Relaxed point defects in Ru7B3 (P63mc)

Each is one defect in a periodic cell, named by the atoms that it adds and removes. Nearby atoms may have rearranged, and its site needn't be the most stable one. Unless it was free, the lattice is the bulk crystal's, which may come from another functional.

One interstitial P atom (B24PRu56), relaxed in LDA with the lattice free:
81
Lattice="-3.7048 6.4048 4.708 -11.0999 -6.4085 0.0163 29.5989 0.0013 -0.0327" pbc="T T T"
Ru 3.683 -2.148 0.024
Ru 20.702 -0.866 0.44
Ru 11.182 -4.77 0.522
Ru 23.661 -0.75 0.506
Ru 3.705 -4.857 0.816
Ru 18.497 -4.834 0.795
Ru -1.33 -0.764 0.806
Ru 1.348 -0.774 0.816
Ru 13.475 -0.773 0.79
Ru 16.163 -0.792 0.795
Ru -3.686 -4.745 0.921
Ru 5.987 -0.818 0.933
Ru 8.849 -0.823 0.905
B 7.422 -2.473 1.12
B 9.53 1.227 1.092
B 5.271 1.252 1.12
B 14.817 -2.432 1.227
B 12.723 1.225 1.243
B 24.333 1.23 1.223
B 27.503 1.229 1.211
B 0.025 -2.414 1.259
B -7.438 -2.324 1.322
B 20.17 1.125 1.289
B 16.926 1.175 1.261
B 2.082 1.25 1.277
P 22.07 -0.076 1.996
Ru 5.096 -3.044 2.316
Ru 9.769 -3.044 2.317
Ru -2.252 -2.883 2.315
Ru 12.488 -2.945 2.303
Ru 17.137 -2.924 2.314
Ru -5.15 -2.838 2.333
Ru 18.541 -0.556 2.325
Ru -3.705 -0.533 2.32
Ru 3.614 -0.477 2.316
Ru 11.179 -0.512 2.299
Ru 11.113 2.142 2.333
Ru 18.548 2.103 2.346
Ru -9.709 -2.894 2.357
Ru 2.313 -2.939 2.351
Ru -3.701 2.133 2.381
Ru 3.697 2.191 2.362
Ru 7.413 -1.648 3.076
Ru 14.819 -1.562 3.14
Ru 5.982 0.832 3.076
Ru 8.835 0.826 3.066
Ru 0.01 -1.541 3.176
B 5.304 -1.212 3.192
Ru -1.341 0.794 3.156
Ru 1.329 0.783 3.172
Ru 13.472 0.776 3.16
Ru 16.144 0.757 3.155
B 9.521 -1.246 3.31
B 7.383 2.457 3.31
Ru -5.952 0.833 3.362
Ru -8.887 0.863 3.513
Ru 3.707 4.684 3.497
B -12.675 -1.216 3.605
B -2.11 -1.188 3.586
B 2.111 -1.211 3.587
B 12.718 -1.237 3.57
B 0.013 2.443 3.588
B 14.808 2.431 3.571
B 22.243 2.473 3.618
B -9.53 -1.233 3.666
B -5.234 -1.203 3.651
Ru 14.805 4.273 4.647
Ru -11.18 0.538 4.71
Ru -3.628 0.544 4.677
Ru 3.686 0.558 4.701
Ru 11.133 0.586 4.656
Ru 5.135 2.829 4.688
Ru -2.327 2.925 4.692
Ru 2.278 2.862 4.694
Ru 9.775 2.936 4.656
Ru 12.467 2.923 4.68
Ru 17.128 2.91 4.685
Ru -5.04 2.989 4.677
Ru 19.819 3.029 4.672
Ru 7.444 4.237 4.672
Ru 22.193 4.325 4.655
